Relaxed crystal structures

Cu2V3O6 (P-1), relaxed in r2SCAN+U:
{"group": "P-1", "cell": {"a": 5.115, "b": 5.184, "c": 6.018, "alpha": 83.26, "beta": 72.34, "gamma": 61.19}, "sites": [["Cu", "2i", 0.1629, 0.6701, 0.4981], ["V", "1a", 0, 0, 0], ["V", "2i", 0.3388, 0.3253, 0.9915], ["O", "2i", 0.066, 0.665, 0.8185], ["O", "2i", 0.2613, 0.6722, 0.1768], ["O", "2i", 0.3688, 0.0012, 0.8349]]}

Cu5V2O10 (P-3m1), relaxed in r2SCAN+U:
{"group": "P-3m1", "cell": {"a": 6.408, "c": 8.358}, "sites": [["Cu", "3e", 0.5, 0, 0], ["Cu", "2d", "1/3", "2/3", 0.2762], ["V", "2d", "1/3", "2/3", 0.6963], ["O", "2d", "1/3", "2/3", 0.0459], ["O", "2d", "1/3", "2/3", 0.499], ["O", "6i", 0.4806, 0.5194, 0.7691]]}

Cu3V2O8 (R-3m), relaxed in r2SCAN+U:
{"group": "R-3m", "cell": {"a": 5.766, "c": 14.748}, "sites": [["Cu", "9e", 0.5, 0, 0], ["V", "6c", 0, 0, 0.1119], ["O", "6c", 0, 0, 0.226], ["O", "18h", 0.1649, 0.8351, 0.0726]]}

Cu5V2O9 (P-6m2), relaxed in r2SCAN+U:
{"group": "P-6m2", "cell": {"a": 6.369, "c": 8.302}, "sites": [["Cu", "3j", 0.5005, 0.4995, 0], ["Cu", "2i", "2/3", "1/3", 0.284], ["V", "2h", "1/3", "2/3", 0.2888], ["O", "1c", "1/3", "2/3", 0], ["O", "1e", "2/3", "1/3", 0], ["O", "1d", "1/3", "2/3", 0.5], ["O", "6n", 0.4863, 0.5137, 0.2385]]}

CuO (Cc), relaxed in r2SCAN+U:
{"group": "Cc", "cell": {"a": 8.041, "b": 7.372, "c": 5.416, "beta": 90.41}, "sites": [["Cu", "4a", 0, 0.0216, 0], ["Cu", "4a", 0.1193, 0.3765, 0.7309], ["Cu", "4a", 0.2442, 0.2662, 0.2823], ["Cu", "4a", 0.3635, 0.12, 0.7689], ["O", "4a", 0.0215, 0.2373, 0.4603], ["O", "4a", 0.2373, 0.0583, 0.0725], ["O", "4a", 0.2544, 0.4919, 0.4725], ["O", "4a", 0.4636, 0.217, 0.4655]]}

CuO (P42/m), relaxed in HSE06:
{"group": "P4_2/m", "cell": {"a": 5.423, "c": 5.479}, "sites": [["Cu", "2e", 0, 0, 0.25], ["Cu", "2c", 0, 0.5, 0], ["Cu", "4j", 0.4546, 0.2477, 0], ["O", "8k", 0.1893, 0.3085, 0.238]]}

Cu4V3O8 (R3), relaxed in r2SCAN+U:
{"group": "R3", "cell": {"a": 5.86, "c": 17.17}, "sites": [["Cu", "3a", 0, 0, 0], ["Cu", "9b", 0.0075, 0.4971, 0.0032], ["V", "9b", 0.1407, 0.8063, 0.8343], ["O", "3a", 0, 0, 0.1062], ["O", "3a", 0, 0, 0.8935], ["O", "9b", 0.0295, 0.5264, 0.8961], ["O", "9b", 0.1596, 0.3601, 0.4432]]}
